Relaxed crystal structures

BiP9 (P21/m), relaxed in r2SCAN:
{"group": "P2_1/m", "cell": {"a": 6.478, "b": 11.47, "c": 6.721, "beta": 93.57}, "sites": [["Bi", "2e", 0.3176, 0.25, 0.5898], ["P", "2e", 0.8962, 0.25, 0.5219], ["P", "4f", 0.1007, 0.1497, 0.091], ["P", "4f", 0.5979, 0.1511, 0.1162], ["P", "4f", 0.3526, 0.0923, 0.3005], ["P", "4f", 0.8717, 0.1047, 0.3067]]}

BiP7 (P213), relaxed in r2SCAN:
{"group": "P2_13", "cell": {"a": 9.777}, "sites": [["Bi", "4a", 0.5717, 0.5717, 0.5717], ["P", "4a", 0.1111, 0.1111, 0.1111], ["P", "12b", 0.259, 1.0127, 0.2464], ["P", "12b", 0.3465, 0.1906, 0.3557]]}

Bi2P3N7 (P-421m), relaxed in r2SCAN:
{"group": "P-42_1m", "cell": {"a": 7.469, "c": 5.234}, "sites": [["Bi", "4e", 0.3399, 0.1601, 0.5283], ["P", "2a", 0, 0, 0], ["P", "4e", 0.141, 0.359, 0.9717], ["N", "2c", 0.5, 0, 0.1558], ["N", "4e", 0.1418, 0.3582, 0.2749], ["N", "8f", 0.0881, 0.1634, 0.8278]]}

BiP5 (R3), relaxed in r2SCAN:
{"group": "R3", "cell": {"a": 8.424, "c": 14.96}, "sites": [["Bi", "3a", 0, 0, 0.413], ["Bi", "3a", 0, 0, 0.8237], ["P", "3a", 0, 0, 0.1082], ["P", "9b", 0.2623, 0.8721, 0.9652], ["P", "9b", 0.2724, 0.0982, 0.0431], ["P", "9b", -0.0238, 0.7197, 0.9242]]}

BiB3S6 (P63/m), relaxed in r2SCAN:
{"group": "P6_3/m", "cell": {"a": 8.782, "c": 7.321}, "sites": [["Bi", "2b", 0, 0, 0], ["B", "6h", 0.1635, 0.4532, 0.25], ["S", "6h", 0.0995, 0.6197, 0.25], ["S", "6h", 0.2623, 0.0291, 0.25]]}

BiSbP6 (P213), relaxed in r2SCAN:
{"group": "P2_13", "cell": {"a": 10.385}, "sites": [["Bi", "4a", 0.6125, 0.6125, 0.6125], ["Sb", "4a", 0.0559, 0.0559, 0.0559], ["P", "12b", 0.2473, -0.0245, 0.1862], ["P", "12b", 0.3121, 0.149, 0.2858]]}
